Relaxed surfaces of NiBe3 (I4/mmm)

Miller indices refer to the conventional cell with roughly a = 3.2 Å, c = 6.6 Å. A slab's termination, or an adsorbate's site, needn't be the most stable one. Unless it was free, the lattice is the bulk crystal's, which may come from another functional.

A (112) slab (21 Be and 7 Ni atoms), relaxed in r2SCAN:
28
Lattice="4.0654 0 0 0 4.4257 0 0 0 25.1179" pbc="T T F"
Be 0.114 2.213 6.942
Be 2.052 1.065 6.98
Be 2.052 3.361 6.98
Ni 0.006 0 7.17
Ni 2.956 2.213 8.754
Be 2.848 0 8.909
Be 0.885 1.118 8.87
Be 0.885 3.308 8.87
Ni 1.65 0 10.747
Be 3.7 1.109 10.697
Be 1.7 2.213 10.671
Be 3.7 3.317 10.697
Be 0.452 0 12.559
Be 2.485 1.113 12.559
Ni 0.452 2.213 12.559
Be 2.485 3.312 12.559
Ni 3.32 0 14.371
Be 1.269 1.109 14.421
Be 3.269 2.213 14.447
Be 1.269 3.317 14.421
Be 2.121 0 16.209
Be 0.019 1.118 16.248
Be 0.019 3.308 16.248
Ni 2.013 2.213 16.364
Ni 0.898 0 17.948
Be 2.917 1.065 18.138
Be 2.917 3.361 18.138
Be 0.789 2.213 18.176

A (001) slab (15 Be and 5 Ni atoms), relaxed in r2SCAN with the first 8 atoms held:
20
Lattice="3.1295 0 0 0 3.1295 0 0 0 29.3266" pbc="T T F"
Be 1.565 0 12.106
Be 0 1.565 12.106
Ni 0 0 13.811
Be 1.565 1.565 13.811
Be 1.565 0 15.516
Be 0 1.565 15.516
Be 0 0 17.221
Ni 1.565 1.565 17.221
Ni 0 0 7.106
Be 1.565 1.565 7.099
Be 1.565 0 8.712
Be 0 1.565 8.712
Be 0 0 10.411
Ni 1.565 1.565 10.391
Be 1.565 0 18.922
Be 0 1.565 18.922
Ni 0 0 20.619
Be 1.565 1.565 20.657
Be 1.565 0 22.267
Be 0 1.565 22.267

A (101) slab (36 Be and 12 Ni atoms), relaxed in r2SCAN:
48
Lattice="4.0654 0 0 -1.6563 5.7768 0 0 0 31.0462" pbc="T T F"
Be 1.063 4.621 7.368
Be 1.918 2.51 7.76
Be -0.923 5.476 7.766
Ni -0.14 3.227 8.376
Ni 2.807 0.608 8.511
Be 0.758 1.352 9.124
Be 1.995 4.184 9.16
Be -0.009 4.965 9.739
Be 2.784 2.258 9.97
Be 3.625 0.157 10.532
Be 0.745 3.019 10.563
Ni 1.58 0.86 11.197
Ni 2.824 4.016 11.356
Be -0.431 1.833 11.991
Be 0.793 4.739 11.969
Be 1.624 2.586 12.574
Be -1.254 5.685 12.793
Be 2.446 0.653 13.41
Be -0.405 3.547 13.393
Ni 1.628 4.259 14.003
Ni 0.442 1.634 14.198
Be 2.478 2.354 14.817
Be -0.383 5.239 14.82
Be 3.313 0.201 15.416
Be 0.451 3.316 15.63
Be 1.287 1.162 16.229
Be 2.491 4.054 16.226
Ni 3.322 1.882 16.848
Ni 0.481 5.034 17.043
Be 1.319 2.864 17.637
Be -1.552 5.746 17.653
Be -0.703 3.608 18.253
Be 2.141 0.93 18.472
Be 0.13 1.683 19.055
Be 1.315 4.554 19.078
Ni -0.716 5.277 19.69
Ni 2.184 2.656 19.849
Be 3.02 0.497 20.484
Be 0.14 3.359 20.514
Be 0.98 1.258 21.076
Be 2.117 4.328 21.307
Be 3.007 2.164 21.922
Be 0.113 5.109 21.886
Ni 0.957 2.908 22.535
Ni 3.905 0.289 22.671
Be 1.847 1.007 23.286
Be -1.034 3.817 23.28
Be 1.045 4.672 23.678

A (213) slab (54 Be and 18 Ni atoms), relaxed in r2SCAN:
72
Lattice="6.9977 0 0 -1.3995 8.0094 0 0 0 24.7065" pbc="T T F"
Be 5.685 5.242 7.222
Be -0.009 3.433 7.517
Be -0.721 7.384 7.519
Ni 1.32 1.529 7.843
Ni 0.702 5.56 7.808
Be 1.37 7.696 7.816
Be 2.08 3.674 7.866
Be 2.931 5.738 7.934
Be 3.531 1.733 8.041
Be 5.02 0.016 8.29
Be 4.282 3.954 8.338
Ni 5.614 2.202 8.741
Ni 4.852 6.276 8.826
Be -0.064 0.459 9.232
Be -0.764 4.478 9.233
Be 0.64 2.671 9.524
Be -0.025 6.659 9.547
Be 2.109 0.743 9.67
Be 1.412 4.751 9.685
Ni 2.194 6.837 9.731
Ni 2.874 2.867 9.82
Be 4.251 1.044 10.116
Be 3.555 5.043 10.143
Be 4.921 3.281 10.53
Be 4.18 7.343 10.616
Be 6.249 1.568 10.992
Be 5.552 5.59 10.996
Ni -0.069 3.769 11.341
Ni -0.747 7.77 11.33
Be 1.399 1.859 11.447
Be 0.699 5.866 11.458
Be 2.136 3.947 11.601
Be 1.486 7.941 11.559
Be 3.556 2.146 11.922
Be 2.853 6.148 11.917
Ni 4.199 4.382 12.315
Ni 4.898 0.417 12.392
Be 5.541 2.653 12.785
Be 4.845 6.661 12.789
Be -0.036 0.852 13.106
Be -0.786 4.868 13.148
Be 0.001 6.943 13.248
Be 0.701 2.94 13.26
Ni 2.168 1.03 13.365
Ni 1.447 5.039 13.377
Be 2.848 3.231 13.715
Be 2.145 7.218 13.71
Be 3.518 5.466 14.091
Be 4.176 1.518 14.176
Be 4.846 3.755 14.591
Be 4.142 7.765 14.564
Ni 6.223 1.932 14.887
Be 0.688 0.048 15.021
Be -0.01 4.056 15.036
Ni 5.503 5.971 14.976
Be 1.459 2.128 15.183
Be 0.725 6.149 15.159
Be 2.863 0.322 15.474
Be 2.163 4.34 15.475
Ni 2.846 6.533 15.881
Ni 3.483 2.598 15.965
Be 4.815 0.845 16.368
Be 4.077 4.783 16.417
Be 5.566 3.066 16.666
Be 0.019 1.126 16.84
Be 4.767 7.07 16.773
Ni 0.779 3.271 16.863
Be -0.67 5.113 16.89
Ni -0.002 7.249 16.898
Be 2.109 1.366 17.19
Be 1.42 5.425 17.188
Be 2.012 7.567 17.485
